Relaxed structures: amorphous Si27Ta27Zr24Ti22 oxide

A learned potential made each cell by melting and quenching, and DFT then relaxed it at 0 K.

A cell of the glass, with its volume free (O68Si9Ta8Ti7Zr8), relaxed in r2SCAN+rVV10:
100
Lattice="10.9114 0 0 0 10.9114 0 0 0 10.9114" pbc="T T T"
Si 0.636 4.046 0.173
O 3.673 8.187 0.209
O 4.704 4.483 0.411
O 7.542 0.928 0.491
O 2.471 1.142 0.497
O 0.099 2.56 0.457
Ta 3.443 10.064 0.508
O 9.974 8.283 0.56
O 5.633 9.553 0.657
O 10.777 10.794 1.208
O 4.79 0.833 1.294
O 0.368 4.973 1.486
Si 9.948 9.5 1.638
O 2.892 5.745 1.709
Ta 6.548 10.853 1.706
Ti 7.813 5.582 1.75
O 8.322 9.782 1.902
O 6.071 5.858 2.022
O 3.692 3.033 2.122
O 2.864 10.093 2.27
Ta 4.589 4.758 2.493
Si 1.452 5.638 2.489
O 8.125 3.956 2.567
O 8.511 6.953 2.62
Zr 3.04 1.151 2.772
O 1.03 7.135 2.868
O 6.964 1.512 3.224
O 10.305 9.078 3.176
O 1.443 1.981 3.522
O 6.439 9.916 3.491
Si 7.236 3.11 3.608
O 5.746 3.752 3.675
O 1.733 4.646 3.731
Zr 8.233 8.626 3.743
O 4.094 6.015 3.827
O 4.308 0.865 4.284
Ti 0.805 8.171 4.343
Si 1.333 3.262 4.489
O 10.644 3.448 4.785
O 1.792 9.75 4.824
Zr 6.063 0.56 4.906
O 7.922 3.028 5.094
Si 3.622 6.801 5.144
O 7.077 7.56 5.071
O 2.054 7.145 5.25
O 10.17 7.485 5.241
O 8.673 10.092 5.186
O 4.473 8.207 5.302
O 2.296 3.074 5.778
Si 5.924 8.16 6.012
Ta 9.449 3.58 6.191
Si 2.03 10.483 6.235
O 4.166 5.851 6.328
O 6.425 9.743 6.293
O 1.013 0.87 6.351
Si 8.086 9.781 6.646
O 5.882 1.404 6.748
O 3.404 0.192 6.893
O 10.752 5.016 6.902
O 8.381 5.208 6.919
Ta 9.735 6.74 6.951
O 9.892 2.179 7.197
O 8.616 8.374 7.241
Ti 2.084 2.201 7.428
O 1.244 9.594 7.373
O 8.499 0.069 7.63
O 5.83 7.633 7.552
O 0.525 7.096 7.799
Zr 10.595 0.206 7.923
Ti 4.768 6.004 8.013
O 1.338 3.575 8.14
Ta 4.836 0.864 8.249
O 6.078 4.758 8.325
O 3.328 8.186 8.464
Ti 1.091 5.302 8.56
O 3.525 2.273 8.663
O 3.149 5.417 8.714
O 6.344 10.61 8.801
O 1.171 1.086 8.941
O 9.069 6.522 8.891
O 8.207 3.138 9.006
Ta 7.806 4.92 8.989
Ta 1.6 8.458 9.013
O 10.423 9.252 9.019
Zr 7.751 1.154 9.438
Zr 5.478 8.738 9.588
O 4.089 10.469 9.561
O 5.669 1.978 9.681
O 9.744 0.778 9.757
O 10.78 4.753 9.824
O 5.21 6.708 9.785
Ti 9.185 8.173 9.832
O 1.507 6.794 10.027
O 7.505 8.621 9.957
O 1.718 9.747 10.437
O 2.227 4.012 10.704
Zr 3.422 6.153 10.662
Ti 0.532 0.925 10.77
O 7.805 5.348 10.813
Zr 3.945 2.659 10.857

A cell of the glass, with its volume free (O69Si8Ta10Ti7Zr7), relaxed in r2SCAN+rVV10:
101
Lattice="11.0697 0 0 0 11.0697 0 0 0 11.0697" pbc="T T T"
O 10.491 3.808 0.12
O 4.218 8.615 0.367
Zr 8.88 4.772 0.611
Ta 4.803 6.9 0.645
Ta 10.683 8.068 0.562
Ta 0.631 2.363 0.695
O 4.719 0.335 0.827
O 7.722 3.108 0.893
Ta 6.424 1.793 1.027
O 4.955 3.045 0.987
O 3.492 5.529 0.96
Ti 7.773 8.597 0.975
O 0.574 6.601 1.193
O 6.658 6.817 1.238
Ti 3.344 3.769 1.419
O 1.945 1.193 1.469
O 10.205 1.437 1.482
O 0.483 9.478 1.51
O 6.583 9.678 1.705
O 1.385 3.729 1.973
O 9.299 8.058 2.08
Zr 3.557 0.52 2.45
O 10.173 5.037 2.412
O 6.627 1.136 2.712
O 7.86 5.264 2.686
O 4.74 7.059 2.677
Ta 1.067 5.493 2.759
Si 9.915 0.793 2.952
Si 0.939 9.951 3.009
O 8.911 10.571 2.997
O 2.525 10.039 3.075
O 3.617 2.441 3.199
O 1.987 7.092 3.24
O 3.016 4.806 3.443
Ta 6.548 6.565 3.353
O 0.304 0.324 3.472
O 7.278 8.224 3.628
Zr 6.934 10.429 3.844
O 9.305 1.946 3.913
Ti 9.518 8.656 3.93
O 0.206 8.96 4.062
O 4.791 10.807 4.082
Ta 9.297 5.269 4.152
Ti 3.459 6.895 4.275
Si 3.217 3.462 4.422
O 0.341 5.153 4.49
O 9.65 6.986 4.647
O 5.212 5.926 4.691
O 6.967 3.226 4.758
O 7.486 5.742 5.018
O 3.707 8.516 5.055
O 1.876 3.05 5.184
O 8.736 9.493 5.319
Si 4.51 9.858 5.412
O 7.411 0.597 5.475
O 4.447 3.617 5.48
O 9.534 3.953 5.508
Ta 8.359 2.178 5.568
O 6.073 9.453 5.625
O 2.76 6.069 5.73
Ta 6.075 4.55 5.838
Zr 0.414 3.844 6.299
O 9.905 1.63 6.669
O 3.935 10.664 6.683
O 1.179 7.881 7
Zr 7.635 9.411 7.01
Si 2.033 6.524 7.101
O 7.543 3.454 7.178
O 1.012 5.304 7.432
O 5.551 5.297 7.522
O 8.717 5.824 7.54
O 1.195 2.536 7.759
O 6.742 7.888 7.832
O 9.273 8.499 8.131
O 9.99 3.628 8.221
Si 8.531 4.354 8.182
O 3.238 6.648 8.207
Zr 0.317 9.123 8.257
Si 3.487 10.809 8.25
O 1.997 10.241 8.421
O 7.567 10.833 8.378
Ta 10.543 1.725 8.523
Si 4.374 5.557 8.616
O 10.297 10.886 8.649
O 3.546 1.317 8.7
O 3.606 4.126 8.753
Zr 8.095 7.072 8.973
Ti 2.531 2.716 9.096
O 4.632 10.15 9.223
O 8.027 4.794 9.691
O 9.098 1.687 9.769
Ti 8.564 10.996 9.825
O 0.835 1.661 9.984
O 5.1 6.126 9.969
O 0.445 8.208 9.954
O 6.785 8.639 10.426
O 6.967 0.434 10.829
Ti 5.447 9.971 10.819
O 2.449 3.231 10.936
O 9.108 6.877 10.933
O 9.145 9.589 11.045

A cell of the glass, with its volume free (O68Si9Ta8Ti7Zr8), relaxed in r2SCAN+rVV10:
100
Lattice="10.9139 0 0 0 10.9139 0 0 0 10.9139" pbc="T T T"
Ta 10.005 0.715 0.003
O 5.621 3.436 0.031
O 1.072 0.026 0.078
O 9.521 4.87 0.117
O 3.802 9.251 0.365
O 6.343 7.68 0.509
O 3.47 6.329 0.942
O 0.402 8.596 0.892
Ta 2.83 4.353 1.061
O 10.686 1.931 1.227
O 9.06 10.54 1.151
O 2.544 2.527 1.309
O 7.656 1.993 1.431
O 0.981 4.748 1.466
Si 10.283 5.019 1.559
O 5.122 0.931 1.948
O 10.051 6.575 1.943
Ti 4.159 10.211 1.879
Si 0.134 7.792 2.234
Si 6.292 7.792 2.192
Zr 1.335 1.329 2.421
O 4.215 4.309 2.39
O 5.145 8.87 2.622
O 2.631 10.665 2.615
O 9.475 4.215 2.704
O 7.718 8.362 2.674
O 5.936 6.341 2.813
Ta 6.486 1.757 2.92
O 1.536 7.233 2.851
O 6.727 3.84 3.131
Zr 8.759 9.989 3.08
Si 5.427 4.885 3.305
O 10.394 8.72 3.413
O 10.764 0.249 3.531
O 7.043 0.049 3.665
O 8.4 2.025 4.064
O 1.543 2.357 4.091
Ta 8.557 3.908 4.34
Si 1.546 7.267 4.453
O 5.845 2.012 4.746
O 4.977 4.713 4.839
O 1.712 8.823 4.914
Ti 0.12 10.027 4.931
O 0.093 6.771 5.031
O 2.663 6.279 5.072
O 7.673 5.447 5.168
O 9.122 10.219 5.234
O 10.164 4.3 5.274
Si 1.886 1.913 5.605
Zr 7.45 0.932 5.689
O 1.531 0.28 5.754
O 3.465 2.067 5.893
O 4.337 8.831 5.888
Si 10.576 5.627 6.082
Zr 4.993 3.275 6.217
O 7.936 3.098 6.268
Si 2.52 6.095 6.687
O 7.003 9.997 6.675
O 1.17 2.757 6.763
O 0.016 9.355 6.844
Zr 2.516 9.518 6.778
O 1.018 5.41 6.975
Ti 7.4 5.733 6.951
O 9.409 6.082 7.129
Ti 5.556 8.96 7.105
O 6.101 1.564 7.204
O 8.845 0.9 7.331
O 3.385 4.899 7.326
O 6.609 7.322 7.264
O 2.477 7.587 7.291
O 5.983 4.693 7.479
Zr 9.126 9.834 7.573
O 4.275 10.478 7.661
Ti 8.452 2.63 8.029
O 9.722 3.817 8.252
O 4.232 2.807 8.358
Zr 1.886 3.689 8.395
Ta 4.924 1.007 8.672
O 1.869 10.208 8.706
O 5.169 8.458 9.013
O 7.956 8.82 9.017
O 7.054 3.291 9.076
O 7.855 5.939 9.097
O 1.287 1.967 9.31
Ti 5.203 4.266 9.349
Ta 9.931 5.498 9.279
O 10.336 7.347 9.344
O 10.104 10.307 9.359
O 0.788 4.944 9.501
Ta 6.81 7.487 9.522
Si 1.976 0.589 9.738
O 5.156 6.087 9.689
O 2.241 7.557 9.758
O 6.265 0.706 9.941
O 8.817 1.789 9.909
Zr 0.643 8.817 9.89
O 3.543 0.816 10.014
O 3.273 4.248 10.126
Ta 3.883 7.514 10.519
Ti 7.008 2.24 10.669

A cell of the glass, with its volume free (O68Si9Ta8Ti7Zr8), relaxed in r2SCAN+rVV10:
100
Lattice="11.1459 0 0 0 11.1459 0 0 0 11.1459" pbc="T T T"
O 5.84 3.923 0.388
O 2.175 10.657 0.377
O 9.971 3.437 0.66
Zr 8.014 7.574 0.723
O 8.047 5.395 0.853
Ta 3.081 9.128 1.046
O 8.763 9.593 1.048
O 0.975 8.366 1.082
O 6.93 0.147 1.5
O 4.375 1.712 1.486
O 0.314 5.766 1.637
O 4.458 10.076 1.726
O 2.868 4.18 2.021
Zr 9.758 4.733 2.135
Zr 4.792 3.692 2.152
O 6.676 8.023 2.189
Ti 5.323 0.592 2.341
O 9.198 7.024 2.346
O 9.724 0.677 2.51
Ti 0.939 7.103 2.527
O 2.813 7.902 2.518
Ti 8.475 10.62 2.491
O 5.485 5.504 2.851
O 0.233 3.62 3.136
O 6.254 2.158 3.165
O 8.767 3.224 3.323
Ti 5.994 7.081 3.486
Ti 2.044 3.852 3.583
O 1.753 1.877 3.83
O 2.005 6.148 3.878
O 0.009 8.051 3.873
O 4.166 0.08 4.001
Zr 10.618 1.906 3.994
O 4.712 8.482 4.016
Si 7.531 2.57 4.128
O 4.013 3.415 4.123
O 8.952 9.623 4.08
O 6.548 10.427 4.188
O 9.877 5.454 4.275
Ta 9.26 7.139 4.27
O 2.264 9.546 4.446
O 0.34 0.052 4.633
O 7.384 6.97 4.629
Ta 2.881 7.683 4.619
Si 5.069 9.964 4.615
O 8.306 1.197 4.71
Ta 2.349 0.418 4.919
O 6.791 3.404 5.286
Ti 8.177 10.633 5.408
O 1.904 4.19 5.505
Zr 0.17 9.358 5.562
O 4.192 6.753 5.71
Zr 4.907 2.897 5.815
O 10.476 2.529 5.874
O 3.301 1.568 6.029
O 9.634 7.955 5.968
O 1.644 7.79 6.117
O 4.718 9.791 6.168
O 9.666 10.414 6.499
O 5.966 1.205 6.599
O 1.704 10.669 6.636
O 7.298 9.753 6.922
O 4.264 4.304 7.159
O 6.483 5.703 7.195
Ta 2.271 4.519 7.252
O 9.008 4.837 7.345
Ti 4.81 6.31 7.362
Zr 10.55 3.602 7.52
O 0.617 5.594 7.57
Ta 5.643 10.864 7.586
O 10.984 8.609 7.843
Ta 9.011 8.862 7.76
O 1.456 3.144 8.076
Si 7.844 5.619 8.084
O 3 6.229 8.149
Ta 1.36 7.408 8.133
Si 2.393 10.545 8.116
O 8.272 7.195 8.348
O 3.899 11.099 8.272
O 2.454 8.962 8.463
O 5.249 7.669 8.596
O 1.47 0.266 9.096
O 10.098 2.77 9.212
O 8.816 9.885 9.24
O 6.37 0.102 9.252
O 7.448 4.819 9.46
O 0.937 7.273 9.945
Si 5.472 7.842 10.188
O 11.114 9.814 10.454
O 6.64 8.863 10.643
Si 0.918 11.122 10.579
Si 10.034 2.234 10.744
Zr 7.679 10.815 10.684
O 8.721 1.291 10.806
O 6.131 6.498 10.878
O 9.746 7.56 10.865
O 4.021 8.157 10.883
Si 0.026 8.259 10.884
Si 6.855 4.989 10.957
O 0.182 1.289 11.107

A cell of the glass, with its volume free (O69Si8Ta10Ti7Zr7), relaxed in r2SCAN+rVV10:
101
Lattice="10.942 0 0 0 10.942 0 0 0 10.942" pbc="T T T"
O 6.644 1.841 0.001
O 3.724 4.003 0.172
O 1.88 10.778 0.216
Ti 10.014 4.892 0.271
O 3.358 8.634 0.333
Ta 5.075 5.233 0.625
O 1.656 2.253 0.674
O 3.253 6.3 0.837
O 8.69 3.446 0.91
Si 8.767 9.744 0.912
O 4.406 0.909 0.967
O 0.296 6.143 1.094
O 5.918 6.951 1.315
O 10.199 10.49 1.276
O 7.525 10.552 1.568
Ta 2.63 1.099 1.7
O 8.859 8.318 1.666
Ta 6.268 0.955 1.793
O 8.896 5.579 1.868
Ti 10.01 7.012 2.109
Zr 2.603 7.638 2.141
O 5.993 4.497 2.163
O 0.636 8.538 2.352
Ti 7.778 4.109 2.54
Si 0.098 10.075 2.641
O 7.219 2.268 2.652
O 1.281 0.225 2.759
Si 5.949 7.182 2.896
O 3.266 9.443 2.865
O 3.181 2.06 3.276
O 5.412 0.326 3.356
O 4.403 6.763 3.387
O 6.057 8.72 3.387
O 7.137 6.406 3.756
O 1.937 6.794 3.902
O 10.05 10.196 3.904
O 9.836 6.837 3.988
O 8.733 4.091 4.127
Ta 4.587 9.707 4.112
Si 8.341 6.955 4.728
Ta 3.446 2.393 5.121
O 3.272 4.248 5.117
Ti 0.596 6.939 5.137
O 8.14 8.505 5.055
Zr 3.623 6.265 5.291
O 7.901 0.304 5.547
O 5.234 2.352 5.525
O 4.003 10.937 5.505
O 4.11 8.479 5.579
O 0.135 5.223 5.667
Ta 9.245 9.967 5.655
O 10.937 8.509 5.761
Ta 9.367 4.065 5.958
O 1.997 1.689 6.143
O 10.495 2.568 6.119
O 8.506 6.086 6.086
O 5.188 6.206 6.509
O 1.981 6.615 6.476
O 10.732 0.063 6.626
O 7.821 3.249 6.607
Zr 6.731 1.586 6.698
Si 0.543 1.512 6.883
O 2.137 9.765 7.133
Ta 3.974 9.825 7.211
O 5.895 8.998 7.529
O 9.06 9.065 7.484
O 5.051 0.549 7.64
Ti 0.86 5.383 7.576
O 1.895 3.978 7.791
O 9.951 4.754 7.761
Zr 0.379 9.09 7.866
O 7.718 0.5 8.145
Ta 5.619 7.045 8.134
O 10.865 7.09 8.12
O 6.941 5.375 8.177
Zr 8.918 6.589 8.218
O 3.846 7.894 8.272
O 5.863 2.757 8.436
O 0.706 1.77 8.492
O 7.297 7.679 8.921
Ta 7.33 9.778 8.874
Si 6.808 3.977 8.968
O 3.616 10.387 9.19
O 8.237 3.267 9.3
O 10.882 10.312 9.33
Ti 4.964 1.159 9.427
O 1.956 5.753 9.403
O 3.441 2.011 9.46
O 1.726 8.523 9.525
Zr 2.183 3.598 9.826
O 4.819 6.297 9.759
Ti 3.03 7.071 9.916
O 6.01 10.423 9.976
O 9.212 5.956 10.084
Zr 0.183 0.989 10.278
O 0.18 3.746 10.348
O 8.57 9.49 10.297
Si 2.642 9.677 10.262
O 6.359 4.443 10.465
O 9.215 1.234 10.618
Si 8.167 2.416 10.671

A cell of the glass, with its volume free (O68Si9Ta8Ti7Zr8), relaxed in r2SCAN+rVV10:
100
Lattice="10.8959 0 0 0 10.8959 0 0 0 10.8959" pbc="T T T"
Ti 10.448 4.515 0.046
O 10.764 2.674 0.23
Si 6.696 1.359 0.273
O 7.177 5.565 0.415
O 8.123 8.09 0.424
Si 4.096 2.527 0.67
O 8.385 10.475 0.934
O 3.661 4.047 0.973
Ti 5.603 5.888 1.071
O 5.606 7.759 1.156
Ti 6.593 9.183 1.185
O 9.937 5.636 1.409
O 1.825 0.959 1.532
O 2.547 8.833 1.83
O 6.89 1.366 1.893
O 1.303 4.758 1.893
O 10.321 9.195 1.864
O 4.282 1.727 2.032
O 3.55 6.246 1.989
O 5.358 10.211 2.107
Si 2.879 4.745 2.205
O 5.798 4.302 2.251
Zr 1.14 10.176 2.325
Si 2.987 7.596 2.748
O 10.358 1.026 2.819
O 7.005 6.294 2.911
O 7.49 8.893 2.925
Zr 8.721 10.681 2.934
Ta 0.051 5.978 3.02
Ta 5.443 0.776 3.259
O 8.521 3.378 3.423
O 1.581 7.056 3.419
O 3.168 4.202 3.703
Ta 6.967 4.453 3.673
O 9.647 7.139 3.731
O 4.153 7.878 3.827
Zr 10.342 2.651 3.976
Ti 7.873 7.415 4.019
O 7.278 0.527 4.194
O 0.003 4.585 4.225
O 1.929 10.438 4.155
O 3.749 1.529 4.415
O 6.056 2.584 4.431
O 9.592 9.918 4.565
O 5.045 10.274 4.639
Ti 4.35 3.399 4.899
Si 2.433 0.776 5.037
O 8.005 5.629 5.043
O 5.615 4.872 5.097
O 1.174 1.846 5.211
Ta 4.888 8.608 5.411
O 6.524 7.625 5.528
O 9.446 1.996 5.634
Zr 7.476 1.681 5.944
O 3.2 8.244 6.243
Si 9.42 9.91 6.159
O 2.845 0.348 6.595
O 4.139 3.02 6.583
O 9.239 8.351 6.56
O 7.984 10.613 6.637
O 7.529 3.681 6.738
Ta 6.92 5.545 6.651
O 10.606 10.724 6.896
Zr 0.178 1.716 7.147
O 5.192 9.737 7.148
O 0.109 5.735 7.407
O 5.211 6.136 7.439
O 1.559 3.393 7.505
O 0.799 8.294 7.554
O 8.263 6.303 7.734
Ti 10.176 7.331 7.747
Si 2.391 8.083 7.654
Si 3.818 10.443 7.708
O 6.992 1.585 7.991
O 9.62 2.578 8.2
O 2.65 6.6 8.227
Zr 3.225 2.399 8.319
Ti 1.552 5.109 8.265
O 2.973 9.335 8.534
O 4.345 0.75 8.61
Zr 6.983 10.183 8.564
O 1.376 1.265 8.799
Ta 7.952 3.136 8.812
O 6.484 4.594 8.799
Si 4.944 5.321 8.845
O 3.7 4.278 8.862
O 6.821 8.288 9.008
O 8.854 10.173 9.308
O 9.812 7.62 9.588
O 9.034 4.63 9.772
Zr 7.827 6.709 9.81
O 0.946 5.048 9.961
O 4.919 6.117 10.224
O 7.923 2.127 10.411
O 2.924 2.102 10.492
O 6.344 10.77 10.505
Ta 1.083 1.318 10.737
O 5.471 2.39 10.733
Ta 9.575 9.319 10.844
O 0.339 10.473 10.764
